Relaxed crystal structures

Al3VO6 (P-1), relaxed in r2SCAN+U:
{"group": "P-1", "cell": {"a": 10.415, "b": 5.204, "c": 5.219, "alpha": 55.53, "beta": 55.26, "gamma": 55.44}, "sites": [["V", "2i", 0.1783, 0.3502, 0.3533], ["Al", "2i", 0.6743, 0.3562, 0.3528], ["Al", "2i", 0.0742, 0.1496, 0.1479], ["Al", "2i", 0.5747, 0.1486, 0.1479], ["O", "2i", 0.2813, 0.9298, 0.253], ["O", "2i", 0.7758, 0.9664, 0.2268], ["O", "2i", 0.1256, 0.5552, 0.9324], ["O", "2i", 0.6147, 0.5621, 0.9585], ["O", "2i", 0.4712, 0.2471, 0.5587], ["O", "2i", 0.9755, 0.2339, 0.555]]}
